Relaxed structures: P-3m1 Sc2C(10-10) on I-43d Bi4Ge3O12(110)

8 cells of Sc2C(10-10) on 2 of Bi4Ge3O12(110), with [2-42-3] along [1-1-1]; the film is strained by +4.0% and −0.7% in the plane and −0.4% along its normal. The learned potential PET-MAD placed the film on the substrate, for up to three pairs of terminations. DFT then relaxed up to 6 Å on each side of the interface, with the rest of the substrate held and the rest of the film rigid, and the same atoms of each slab alone.

The interface (40 Bi, 32 C, 30 Ge, 120 O and 64 Sc atoms), relaxed in r2SCAN+rVV10:
286
Lattice="9.0655 0 0 3.0218 17.0941 0 0 0 43.2" pbc="T T F"
Bi 5.073 5.189 7.136
O 7.778 8.081 7.11
Bi 11.116 13.736 7.136
O 4.756 16.628 7.11
O 3.769 3.574 7.334
O 9.813 12.121 7.334
O 8.718 1.881 7.356
O 5.696 10.428 7.356
O 3.972 7.095 7.621
O 10.015 15.643 7.621
Bi 9.673 7.351 7.743
Bi 6.651 15.898 7.743
O 4.489 0.717 8.009
O 10.533 9.264 8.009
Ge 8.312 3.341 8.066
O 6.662 3.804 8.094
Ge 5.29 11.889 8.066
O 3.64 12.351 8.094
Ge 3.784 2.236 8.476
O 9.348 4.64 8.458
Ge 9.828 10.783 8.476
O 6.326 13.187 8.458
Bi 0.719 0.427 8.665
Bi 6.762 8.974 8.665
O 2.104 2.038 8.974
O 8.148 10.585 8.974
O 4.859 5.429 9.25
O 10.903 13.976 9.25
Ge 3.72 6.842 9.34
Ge 9.763 15.389 9.34
O 2.05 6.434 9.613
O 8.569 7.616 9.595
O 8.093 14.981 9.613
O 5.547 16.163 9.595
O 4.614 2.66 9.991
O 10.658 11.207 9.991
Bi 1.54 4.257 10.254
Bi 7.584 12.804 10.254
O 8.901 2.739 10.504
Bi 6.154 4.168 10.508
O 5.879 11.287 10.504
Bi 3.132 12.715 10.508
O 4.165 7.857 10.687
O 10.209 16.404 10.687
Ge 8.354 6.901 11.176
Ge 5.332 15.448 11.176
Bi 5.021 0.708 11.444
O 6.664 6.498 11.362
Bi 1.999 9.255 11.444
O 3.642 15.045 11.362
O 9.147 5.369 11.453
O 6.125 13.916 11.453
O 6.562 2.21 11.846
O 3.54 10.757 11.846
O 4.602 4.797 11.877
O 10.645 13.344 11.877
Ge 8.31 2.137 12.061
Ge 5.288 10.684 12.061
O 8.971 8.079 12.302
O 5.949 16.626 12.302
O 8.971 0.56 12.461
O 5.949 9.107 12.461
O 2.07 4.037 12.702
Bi 5.039 7.127 12.671
O 8.114 12.584 12.702
Bi 11.083 15.674 12.671
O 3.974 1.998 12.871
O 10.017 10.545 12.871
Ge 3.777 3.739 12.987
Ge 9.821 12.286 12.987
O 2.927 8.455 13.272
O 8.971 17.002 13.272
O 8.507 3.107 13.511
O 5.485 11.654 13.511
Bi 2.017 0.704 13.912
Bi 9.572 4.978 13.912
Bi 8.061 9.251 13.912
Bi 6.55 13.525 13.912
O 6.995 7.381 14.312
O 3.974 15.928 14.312
O 4.438 4.181 14.552
O 10.482 12.728 14.552
Ge 2.266 8.013 14.837
Ge 8.31 16.56 14.837
O 2.463 6.272 14.953
O 8.507 14.819 14.953
O 9.625 8.31 15.122
O 6.603 16.858 15.122
Bi 6.55 2.853 15.152
Bi 3.528 11.4 15.152
O 7.46 4.833 15.362
O 4.438 13.381 15.362
O 1.417 3.806 15.522
O 7.46 12.353 15.522
Ge 6.799 6.41 15.762
Ge 3.777 14.957 15.762
O 6.138 0.467 16.003
O 3.116 9.014 16.003
O 5.092 6.508 16.162
O 11.136 15.055 16.162
O 1.605 1.161 16.403
Bi 3.528 4.99 16.372
O 7.649 9.708 16.403
Bi 9.572 13.537 16.372
O 8.114 2.276 16.572
O 5.092 10.823 16.572
Ge 0.755 2.671 16.688
Ge 6.799 11.218 16.688
O 5.485 3.442 16.973
O 2.463 11.989 16.973
O 7.649 6.919 17.212
O 4.627 15.466 17.212
Bi 3.013 0 17.613
Bi 7.546 0 17.613
Bi 4.524 8.547 17.613
Bi 9.057 8.547 17.613
O 3.116 6.919 18.013
O 9.16 15.466 18.013
O 0.952 3.442 18.253
O 6.995 11.989 18.253
Ge 5.288 2.671 18.538
Ge 2.266 11.218 18.538
O 3.581 2.276 18.654
O 9.625 10.823 18.654
O 6.138 1.161 18.823
O 3.116 9.708 18.823
Bi 8.061 4.99 18.853
Bi 5.039 13.537 18.853
O 9.625 6.508 19.063
O 6.603 15.055 19.063
O 1.605 0.467 19.223
O 7.649 9.014 19.223
Ge 2.271 6.387 19.47
Ge 8.304 14.999 19.512
O 5.837 3.794 19.747
O 2.908 12.317 19.739
O 3.011 4.821 19.843
O 8.962 13.405 19.899
O 5.124 8.406 19.983
Bi 8.043 11.394 20.044
Bi 2.02 2.918 20.052
O 3.771 14.792 20.074
O 6.891 6.259 20.181
O 11.08 16.777 20.216
Ge 6.792 8.002 20.372
Ge 3.762 16.534 20.352
O 9.164 4.37 20.687
O 5.991 12.984 20.724
O 2.527 7.336 20.879
O 8.499 15.891 21.051
Bi 3.458 9.179 21.183
Bi 11.158 13.517 21.273
Bi 6.639 0.847 21.377
Bi 5.145 4.976 21.411
O 8.724 1.865 21.722
O 9.91 11.655 21.806
O 7.45 8.408 21.942
O 4.452 16.717 21.944
Ge 8.484 3.584 22.102
O 5.667 10.766 22.118
O 6.756 3.77 22.229
Ge 5.254 12.468 22.238
O 3.755 3.574 22.509
O 3.551 12.646 22.515
O 4.596 8.083 22.595
O 10.504 8.913 22.74
Bi 8.027 14.421 22.968
Ge 9.911 10.512 23.117
O 7.359 0.209 23.328
Bi 0.419 0.518 23.524
Bi 6.346 9.333 23.489
O 6.083 13.392 23.485
O 9.431 3.865 23.553
Bi 9.763 7.12 23.803
O 5.066 1.456 23.932
O 8.3 10.343 23.851
Ge 3.967 2.832 24.058
O 2.702 6.653 24.118
O 6.93 15.678 24.171
Ge 3.843 8.139 24.341
O 3.341 15.491 24.341
O 9.807 14.299 24.432
O 10.646 10.973 24.626
O 5.178 6.78 24.685
O 2.541 2.013 24.828
Bi 7.039 4.726 25.03
Sc 5.123 14.78 24.995
Sc 3.801 0.247 25.221
Sc 6.699 1.283 25.255
Ge 10.774 15.62 25.393
Sc 0.894 3.422 25.466
O 4.387 3.829 25.467
Sc 10.702 12.731 25.522
Sc 3.558 5.642 25.698
O 9.837 8.181 25.662
Sc 8.917 9.986 25.813
Bi 4.582 12.109 26.148
Sc 6.2 7.362 26.257
C 7.871 3.058 26.486
C 1.506 5.177 26.698
C 5.389 16.333 26.673
C 5.117 1.104 26.773
C 6.876 9.437 26.847
C 9.177 11.967 26.944
C 3.992 7.415 27.028
C 11.22 14.54 26.981
Sc 5.568 3.178 27.351
Sc 1.808 7.384 27.352
Sc 8.436 5.234 27.503
Sc 4.553 9.484 27.498
Sc 7.096 11.616 27.538
Sc 3.342 16.279 27.607
Sc 2.925 1.175 27.695
Sc 9.338 13.96 27.873
Sc 3.254 13.339 28.498
Sc 6.057 15.317 28.544
Sc 8.392 2.394 28.587
Sc 5.748 0.325 28.675
Sc 2.049 4.514 28.704
Sc 7.342 8.815 28.839
Sc 9.888 11.062 28.772
Sc 4.611 6.628 28.862
C 6.292 2.384 29.505
C 8.939 4.42 29.519
C 4.009 15.239 29.522
C 3.606 0.26 29.565
C 2.447 6.584 29.611
C 5.144 8.805 29.603
C 7.741 10.943 29.624
C 10.338 13.118 29.654
Sc 4.179 2.342 30.425
Sc 6.812 4.417 30.384
Sc 9.436 6.55 30.404
Sc 2.977 8.691 30.402
Sc 1.499 0.201 30.455
Sc 5.622 10.854 30.467
Sc 8.213 13.005 30.538
Sc 10.935 15.184 30.459
Sc 6.962 1.526 31.51
Sc 9.606 3.663 31.51
Sc 3.185 5.799 31.51
Sc 5.829 7.936 31.51
Sc 8.473 10.073 31.51
Sc 11.117 12.21 31.51
Sc 4.696 14.346 31.51
Sc 7.34 16.483 31.51
C 4.862 1.417 32.441
C 7.506 3.553 32.441
C 1.085 5.69 32.441
C 3.729 7.827 32.441
C 6.373 9.964 32.441
C 9.017 12.1 32.441
C 2.596 14.237 32.441
C 5.24 16.374 32.441
Sc 2.717 1.371 33.312
Sc 5.362 3.507 33.312
Sc 8.006 5.644 33.312
Sc 1.584 7.781 33.312
Sc 4.228 9.918 33.312
Sc 6.872 12.055 33.312
Sc 9.517 14.191 33.312
Sc 3.095 16.328 33.312
Sc 5.554 0.587 34.429
Sc 8.198 2.724 34.429
Sc 1.777 4.861 34.429
Sc 4.421 6.998 34.429
Sc 7.065 9.134 34.429
Sc 9.709 11.271 34.429
Sc 3.288 13.408 34.429
Sc 5.932 15.545 34.429
C 3.374 0.565 35.276
C 6.018 2.702 35.276
C 8.663 4.839 35.276
C 2.241 6.976 35.276
C 4.885 9.112 35.276
C 7.529 11.249 35.276
C 10.173 13.386 35.276
C 3.752 15.523 35.276
Sc 1.343 0.386 36.009
Sc 3.987 2.523 36.009
Sc 6.631 4.66 36.009
Sc 9.275 6.796 36.009
Sc 2.854 8.933 36.009
Sc 5.498 11.07 36.009
Sc 8.142 13.207 36.009
Sc 10.786 15.344 36.009

The strained slab of P-3m1 Sc2C(10-10) alone (32 C and 64 Sc atoms), relaxed in r2SCAN+rVV10:
96
Lattice="9.0655 0 0 3.0218 17.0941 0 0 0 23.04" pbc="T T F"
Sc 7.136 1.206 6.504
Sc 0.715 3.342 6.504
Sc 3.359 5.479 6.504
Sc 6.004 7.616 6.504
Sc 8.647 9.753 6.504
Sc 2.227 11.888 6.505
Sc 4.87 14.027 6.503
Sc 7.514 16.163 6.503
C 5.109 1.023 7.238
C 7.753 3.16 7.238
C 1.332 5.297 7.238
C 3.976 7.433 7.238
C 6.62 9.57 7.239
C 9.264 11.707 7.238
C 2.843 13.844 7.238
C 5.487 15.981 7.238
Sc 2.924 1.032 8.068
Sc 5.568 3.169 8.068
Sc 8.212 5.305 8.068
Sc 1.791 7.442 8.068
Sc 4.435 9.579 8.068
Sc 7.079 11.716 8.068
Sc 9.723 13.852 8.068
Sc 3.301 15.989 8.068
Sc 5.752 0.24 9.227
Sc 8.396 2.377 9.227
Sc 1.975 4.513 9.227
Sc 4.619 6.65 9.227
Sc 7.263 8.787 9.227
Sc 9.908 10.924 9.227
Sc 3.486 13.061 9.227
Sc 6.13 15.197 9.227
C 3.608 0.204 10.052
C 6.252 2.341 10.052
C 8.896 4.478 10.052
C 2.475 6.614 10.052
C 5.119 8.751 10.052
C 7.763 10.888 10.052
C 10.407 13.025 10.052
C 3.986 15.162 10.052
Sc 1.494 0.135 10.96
Sc 4.138 2.271 10.96
Sc 6.782 4.408 10.96
Sc 9.426 6.545 10.959
Sc 3.005 8.681 10.96
Sc 5.649 10.818 10.96
Sc 8.293 12.955 10.96
Sc 10.937 15.092 10.96
Sc 6.965 1.49 12.015
Sc 9.609 3.627 12.015
Sc 3.187 5.764 12.015
Sc 5.831 7.9 12.015
Sc 8.475 10.037 12.015
Sc 11.12 12.174 12.015
Sc 4.698 14.311 12.015
Sc 7.342 16.447 12.015
C 4.864 1.381 12.946
C 7.508 3.518 12.946
C 1.087 5.654 12.946
C 3.731 7.791 12.946
C 6.375 9.928 12.946
C 9.019 12.065 12.946
C 2.598 14.201 12.946
C 5.242 16.338 12.946
Sc 2.72 1.335 13.817
Sc 5.364 3.472 13.817
Sc 8.008 5.609 13.817
Sc 1.587 7.745 13.817
Sc 4.231 9.882 13.817
Sc 6.875 12.019 13.817
Sc 9.519 14.156 13.817
Sc 3.097 16.292 13.817
Sc 5.556 0.552 14.934
Sc 8.2 2.688 14.934
Sc 1.779 4.825 14.934
Sc 4.423 6.962 14.934
Sc 7.067 9.099 14.934
Sc 9.711 11.236 14.934
Sc 3.29 13.372 14.934
Sc 5.934 15.509 14.934
C 3.377 0.53 15.781
C 6.021 2.666 15.781
C 8.665 4.803 15.781
C 2.243 6.94 15.781
C 4.888 9.077 15.781
C 7.532 11.213 15.781
C 10.176 13.35 15.781
C 3.754 15.487 15.781
Sc 1.345 0.35 16.514
Sc 3.989 2.487 16.514
Sc 6.633 4.624 16.514
Sc 9.277 6.761 16.514
Sc 2.856 8.898 16.514
Sc 5.5 11.034 16.514
Sc 8.144 13.171 16.514
Sc 10.788 15.308 16.514
